Relaxed point defects in CaSiO3 (C2/c)

Each is one defect in a periodic cell, named by the atoms that it adds and removes. Nearby atoms may have rearranged, and its site needn't be the most stable one. Unless it was free, the lattice is the bulk crystal's, which may come from another functional.

N in place of one O atom (Ca18NO53Si18, charge +1), loosely relaxed in r2SCAN:
90
Lattice="-3.8098 0 9.7969 11.8074 0 -0.0016 5.9037 10.2703 -0.0008" pbc="T T T"
Ca 2.96 1.669 0.131
Ca 6.929 1.798 0.072
Ca 10.762 8.456 0.17
O 12.986 2.82 0.926
O 7.072 6.105 0.891
O 8.695 2.809 1.043
O 4.981 3.035 1.032
O 10.861 6.367 1.045
O 16.681 9.904 1
O 14.501 6.287 1.061
O 12.97 9.519 1.059
O 8.668 9.582 1.176
Si 6.464 6.463 2.32
O 6.284 8.12 2.313
O 10.857 2.446 2.368
Si 12.406 3.07 2.391
O 4.915 5.862 2.353
Si 4.993 9.18 2.408
O 3.678 1.346 2.492
O 6.324 1.31 2.451
Si 5.021 2.337 2.451
Si 9.333 3.105 2.463
O 9.541 4.744 2.549
O 12.206 4.716 2.54
Si 10.883 5.725 2.499
Si 3.401 6.56 2.461
O 15.461 8.205 2.508
Si 12.396 9.922 2.483
O 10.843 9.304 2.551
Si 9.313 9.97 2.573
O 7.096 6.114 3.743
O 1.205 2.565 3.775
O 5.174 9.868 3.832
O 8.784 2.681 3.904
O 5.047 3.064 3.86
O 2.861 6.21 3.922
O 10.887 6.493 3.89
O 13.008 9.6 3.916
O 8.717 9.692 4.027
Ca 10.833 1.658 4.689
Ca 6.958 8.354 4.726
Ca 3.121 1.928 4.807
Ca 6.995 1.659 4.938
Ca 5.087 5.079 4.907
Ca 8.887 5.18 4.918
Ca 12.877 5.204 4.911
Ca 10.92 8.518 4.939
Ca 14.79 8.543 4.899
O 5.032 0.782 5.839
O 11.139 4.015 5.779
O 5.148 7.436 5.817
O 9.069 0.299 5.893
O 3.07 3.903 5.869
O 8.73 7.241 5.909
O 6.89 4.05 5.98
O 12.668 7.54 6.017
O 0.041 1.196 6.739
O 2.748 1.077 7.114
O 7.369 9.139 7.083
Si 4.335 0.44 7.23
O 10.032 9.061 7.246
Si 9.137 0.951 7.337
O 7.838 2.017 7.338
Si 10.687 3.684 7.274
O 9.108 4.251 7.33
Si 3.083 4.526 7.332
Si 4.614 7.168 7.301
O 3.073 7.806 7.339
Si 8.692 8.071 7.262
N -1.132 1.885 7.401
Si 7.561 3.658 7.369
O 1.76 5.531 7.376
O 4.425 5.513 7.39
Si 1.533 7.177 7.413
Si 1.297 0.432 7.581
O 4.955 0.815 8.646
O 3.086 3.745 8.709
O -0.565 4.171 8.677
O 8.695 7.386 8.694
O 5.265 7.591 8.688
O -2.768 0.292 8.778
O 6.952 4.002 8.806
O 0.959 7.522 8.859
O 1.092 0.536 9.144
Ca 6.934 1.626 9.719
Ca 9.019 5.244 9.723
Ca 1.148 5.059 9.777
Ca 5.103 5.07 9.755
Ca 3.178 8.565 9.779
Ca 10.902 8.552 9.774

N in place of one O atom (Ca18NO53Si18, charge -1), loosely relaxed in r2SCAN:
90
Lattice="-3.8098 0 9.7969 11.8074 0 -0.0016 5.9037 10.2703 -0.0008" pbc="T T T"
Ca 6.931 1.775 0.002
Ca 4.865 5.057 0.009
Ca 10.767 8.496 0.015
Ca 14.771 8.579 0.004
O 7.04 6.166 0.936
O 12.951 9.614 0.95
O 12.983 2.839 0.968
O 4.947 3.047 1.04
O 10.83 6.465 1.026
O 8.641 2.777 1.105
O 14.573 6.151 1.111
O 8.715 9.498 1.127
O 16.622 9.877 1.058
O 6.28 1.321 2.437
Si 4.948 2.324 2.446
O 10.858 2.469 2.442
Si 12.388 3.127 2.415
Si 6.482 6.527 2.383
O 6.259 8.175 2.408
Si 12.403 9.946 2.412
O 3.629 1.304 2.466
Si 9.325 3.118 2.491
O 9.534 4.77 2.474
O 12.178 4.777 2.472
Si 10.854 5.779 2.455
O 4.951 5.872 2.452
Si 3.413 6.508 2.515
O 15.413 8.155 2.52
Si 4.924 9.167 2.466
O 10.88 9.287 2.486
Si 9.344 9.924 2.515
O 1.224 2.741 3.816
O 7.136 6.182 3.788
O 13.062 9.581 3.809
O 4.968 3.027 3.87
O 10.875 6.507 3.863
O 4.997 9.871 3.886
O 8.766 2.789 3.951
O 2.869 6.155 3.973
O 8.775 9.611 3.975
Ca -0.912 1.646 4.904
Ca 6.987 1.691 4.915
Ca 2.968 1.763 4.9
Ca 5.013 5.069 4.872
Ca 12.852 5.137 4.899
Ca 8.868 5.207 4.905
Ca 10.936 8.511 4.907
Ca 6.951 8.552 4.898
Ca 14.795 8.637 4.942
O 5.137 0.649 5.836
O 11.026 4.144 5.808
O 5.138 7.491 5.837
O 8.921 0.414 5.885
O 3.004 3.786 5.925
O 8.914 7.239 5.93
O 0.863 0.682 5.996
O 6.764 4.199 5.981
O 12.674 7.535 6.003
O -1.527 2.135 7.226
O 7.613 2.134 7.248
Si 4.579 0.33 7.299
O 3.042 0.971 7.339
Si 10.475 3.77 7.263
O 8.945 4.429 7.325
Si 3.042 4.498 7.34
O 4.37 5.497 7.313
Si 4.583 7.145 7.295
O 3.05 7.787 7.344
O 10.277 8.948 7.329
Si 1.51 0.32 7.401
Si 8.949 1.078 7.356
Si 7.416 3.767 7.366
O 1.718 5.504 7.359
Si 1.513 7.155 7.404
Si 8.952 7.938 7.353
O 7.623 8.94 7.371
O 5.215 0.701 8.702
O -0.688 4.151 8.665
O 5.248 7.497 8.69
N -2.83 0.424 8.838
O 3.077 3.794 8.759
O 6.872 4.079 8.837
O 8.995 7.233 8.772
O 0.963 0.643 8.865
O 0.944 7.477 8.859
Ca -0.966 1.6 9.748
Ca 7.077 1.588 9.747
Ca 5.05 5.109 9.795
Ca 9.038 5.177 9.772
Ca 3.112 8.658 9.762

N in place of one O atom (Ca18NO53Si18, charge +3), loosely relaxed in r2SCAN:
90
Lattice="-3.8098 0 9.7969 11.8074 0 -0.0016 5.9037 10.2703 -0.0008" pbc="T T T"
Ca 7.018 8.534 0.009
Ca 6.899 1.791 0.088
Ca 5.021 5.048 0.057
Ca 12.636 5.374 0.054
Ca 10.733 8.498 0.2
Ca 2.897 1.504 0.342
O 13.001 2.911 0.895
O 7.044 6.079 0.894
O 8.672 2.844 1.022
O 14.585 6.023 0.975
O 16.728 9.962 0.977
O 4.868 3.031 1.052
O 10.797 6.412 1.073
O 12.953 9.59 1.056
O 8.691 9.54 1.274
O 10.849 2.501 2.302
Si 6.459 6.467 2.329
O 6.274 8.115 2.282
O 15.431 8.141 2.259
Si 4.953 9.13 2.327
Si 9.31 3.133 2.447
Si 12.405 3.126 2.362
O 4.936 5.828 2.371
Si 3.406 6.495 2.368
O 6.307 1.362 2.464
Si 4.981 2.357 2.484
O 12.17 4.769 2.545
Si 10.827 5.762 2.525
Si 12.423 9.972 2.506
O 3.67 1.323 2.581
O 9.495 4.771 2.558
O 10.886 9.319 2.634
Si 9.343 9.937 2.671
O 1.175 2.539 3.726
O 7.077 6.152 3.761
O 5.021 9.735 3.805
O 8.806 2.644 3.882
O 5.032 3.093 3.892
O 2.861 6.272 3.855
O 10.84 6.542 3.903
O 13.097 9.697 3.923
O 8.733 9.667 4.117
Ca 10.857 1.552 4.499
Ca 6.943 8.349 4.746
Ca 3.089 1.955 4.846
Ca 8.845 5.283 4.835
Ca 6.95 1.748 4.891
Ca 5.07 5.106 4.933
Ca 12.896 5.342 4.852
Ca 3.037 8.567 4.866
Ca 10.916 8.549 4.98
O 11.052 4.12 5.545
O 5.135 7.421 5.841
O 5.056 0.825 5.874
O 2.964 3.954 5.862
O 8.725 7.232 5.949
O 9.273 0.339 5.97
O 7.018 4.068 5.997
O 12.667 7.527 6.011
O 0.167 1.292 6.653
Si 10.599 3.706 6.96
O 7.373 9.156 7.071
O 2.783 1.1 7.182
Si 4.365 0.452 7.256
N -0.939 1.917 7.273
Si 2.997 4.529 7.344
Si 4.583 7.157 7.32
Si 8.693 8.084 7.283
O 10.037 9.075 7.262
Si 9.191 0.929 7.418
O 8.02 2.091 7.416
Si 7.636 3.716 7.413
O 1.641 5.518 7.446
O 4.35 5.504 7.402
Si 1.499 7.192 7.432
O 3.046 7.803 7.356
O 9.227 4.374 7.464
Si 1.345 0.425 7.594
O -0.43 3 8.244
O 4.99 0.799 8.679
O 2.999 3.742 8.72
O 8.671 7.433 8.731
O 5.237 7.563 8.713
O 6.98 4.06 8.815
O -2.554 0.313 8.851
O 0.937 7.562 8.875
O 1.007 0.538 9.125
Ca 5.077 5.103 9.742
Ca 10.914 8.684 9.728
Ca 6.866 1.706 9.776

N in place of one O atom (Ca18NO53Si18, atomic moments summing to 0.7 μB), loosely relaxed in r2SCAN:
90
Lattice="-3.8098 0 9.7969 11.8074 0 -0.0016 5.9037 10.2703 -0.0008" pbc="T T T"
Ca 2.983 1.686 0.048
Ca 10.775 1.652 0.004
Ca 4.878 5.075 0.015
Ca 8.854 5.133 0.001
Ca 10.794 8.495 0.001
Ca 14.76 8.56 -0.001
O 12.961 2.768 0.94
O 7.04 6.193 0.937
O 12.951 9.617 0.938
O 4.907 3.036 1.032
O 10.818 6.464 1.027
O 16.708 9.892 1.032
O 8.676 2.738 1.091
O 14.575 6.156 1.098
O 8.673 9.594 1.091
O 6.28 1.326 2.426
O 10.86 2.456 2.439
Si 12.395 3.102 2.392
O 12.183 4.751 2.425
Si 10.858 5.759 2.447
O 4.949 5.875 2.448
Si 6.48 6.527 2.395
O 6.274 8.176 2.419
Si 4.945 9.179 2.449
O 10.856 9.297 2.437
Si 12.39 9.945 2.396
O 3.632 1.325 2.485
Si 4.957 2.333 2.454
Si 9.324 3.102 2.495
O 9.532 4.752 2.47
Si 3.414 6.523 2.501
O 15.429 8.172 2.473
Si 9.325 9.944 2.498
O 1.225 2.731 3.802
O 7.128 6.162 3.797
O 13.031 9.569 3.797
O 4.997 3.044 3.871
O 10.899 6.464 3.867
O 4.984 9.876 3.874
O 8.767 2.768 3.952
O 2.86 6.192 3.961
O 8.767 9.604 3.953
Ca -0.827 1.642 4.847
Ca 6.949 1.725 4.903
Ca 2.973 1.763 4.914
Ca 5.022 5.081 4.89
Ca 12.852 5.139 4.897
Ca 8.867 5.191 4.911
Ca 6.96 8.546 4.901
Ca 10.935 8.498 4.883
Ca 14.774 8.614 4.905
O 5.136 0.649 5.832
O 11.013 4.091 5.82
O 5.136 7.495 5.839
O 8.873 0.389 5.92
O 3.003 3.804 5.928
O 8.913 7.228 5.924
O 0.899 0.672 5.971
O 6.764 4.127 5.992
O 12.675 7.536 5.997
Si 4.581 0.317 7.292
O 3.051 0.97 7.346
Si 8.926 1.087 7.35
N -1.471 2.054 7.336
Si 10.475 3.759 7.293
O 8.935 4.418 7.347
Si 3.042 4.51 7.349
O 4.369 5.515 7.33
Si 4.577 7.165 7.299
Si 8.952 7.934 7.344
O 10.28 8.937 7.318
Si 1.518 0.318 7.392
O 7.594 2.104 7.363
Si 7.409 3.755 7.397
O 1.715 5.516 7.371
Si 1.515 7.167 7.401
O 3.046 7.818 7.351
O 7.624 8.936 7.364
O 5.223 0.682 8.697
O -0.701 4.146 8.706
O 5.226 7.538 8.7
O -2.879 0.389 8.783
O 3.075 3.801 8.769
O 8.988 7.235 8.768
O 0.972 0.64 8.859
O 6.854 4.082 8.86
O 0.956 7.498 8.859
Ca 3.13 1.758 9.78
Ca 9.021 5.198 9.78
Ca 3.119 8.613 9.789

N in place of one O atom (Ca18NO53Si18, charge +2, atomic moments summing to 0.8 μB), loosely relaxed in r2SCAN:
90
Lattice="-3.8098 0 9.7969 11.8074 0 -0.0016 5.9037 10.2703 -0.0008" pbc="T T T"
Ca 7.013 8.556 0.008
Ca 6.895 1.809 0.078
Ca 2.973 1.663 0.237
Ca 10.74 8.469 0.191
O 12.991 2.871 0.919
O 7.062 6.089 0.894
O 8.659 2.837 1.038
O 14.487 6.23 1.018
O 12.948 9.538 1.043
O 16.821 9.947 0.972
O 4.977 3.029 1.062
O 10.859 6.379 1.066
O 8.681 9.569 1.217
O 10.829 2.482 2.318
O 4.9 5.846 2.332
Si 6.45 6.437 2.324
O 6.294 8.095 2.324
Si 12.393 3.082 2.382
Si 3.395 6.556 2.406
O 15.464 8.204 2.356
Si 5.009 9.163 2.353
O 3.685 1.341 2.526
O 6.331 1.314 2.475
Si 5.028 2.337 2.482
Si 9.301 3.142 2.455
Si 10.863 5.742 2.524
Si 12.406 9.924 2.485
O 12.183 4.722 2.577
O 9.512 4.773 2.555
O 10.855 9.305 2.584
Si 9.324 9.961 2.614
O 1.155 2.489 3.748
O 7.062 6.076 3.754
O 5.104 9.806 3.814
O 8.789 2.684 3.897
O 5.053 3.067 3.888
O 2.854 6.279 3.883
O 10.871 6.514 3.911
O 13.044 9.595 3.904
O 8.722 9.682 4.064
Ca 10.835 1.61 4.546
Ca 6.958 8.328 4.717
Ca 3.101 1.939 4.807
Ca 6.972 1.672 4.914
Ca 5.098 5.07 4.935
Ca 8.866 5.185 4.913
Ca 12.872 5.312 4.905
Ca 3.022 8.541 4.855
Ca 10.932 8.545 4.95
O 11.106 4.077 5.735
O 5.028 0.786 5.846
O 3.025 3.922 5.845
O 5.151 7.444 5.83
O 9.042 0.351 5.853
O 8.682 7.216 5.935
O 6.937 3.966 6.004
O 12.677 7.558 6.017
O 0.038 1.232 6.736
O 2.727 1.08 7.105
O 7.339 9.136 7.101
Si 4.319 0.439 7.229
N -1.128 1.899 7.189
Si 10.706 3.723 7.227
O 10.003 9.062 7.238
Si 9.143 0.913 7.326
Si 3.053 4.53 7.314
Si 4.607 7.161 7.308
O 3.077 7.824 7.348
Si 8.669 8.064 7.273
Si 7.588 3.626 7.415
O 9.14 4.236 7.398
O 1.739 5.55 7.378
O 4.405 5.505 7.361
Si 1.535 7.2 7.419
O 7.884 1.978 7.486
Si 1.305 0.42 7.596
O -0.424 3.92 8.635
O -2.415 0.239 8.722
O 4.917 0.822 8.651
O 3.055 3.749 8.692
O 8.692 7.398 8.716
O 5.26 7.532 8.712
O 6.942 4.012 8.821
O 0.954 7.543 8.863
O 1.055 0.562 9.141
Ca 5.088 5.111 9.731
Ca 10.833 8.493 9.74
Ca 6.789 1.684 9.77
Ca 1.179 5.029 9.779
Ca 8.916 5.266 9.783
